Relaxed crystal structures

TiMoCrAl2C2 (R3m), relaxed in r2SCAN:
{"group": "R3m", "cell": {"a": 2.965, "c": 34.287}, "sites": [["Ti", "3a", 0, 0, 0], ["C", "3a", 0, 0, 0.7034], ["Mo", "3a", 0, 0, 0.4057], ["Al", "3a", 0, 0, 0.1364], ["C", "3a", 0, 0, 0.2939], ["Cr", "3a", 0, 0, 0.5984], ["Al", "3a", 0, 0, 0.8702]]}
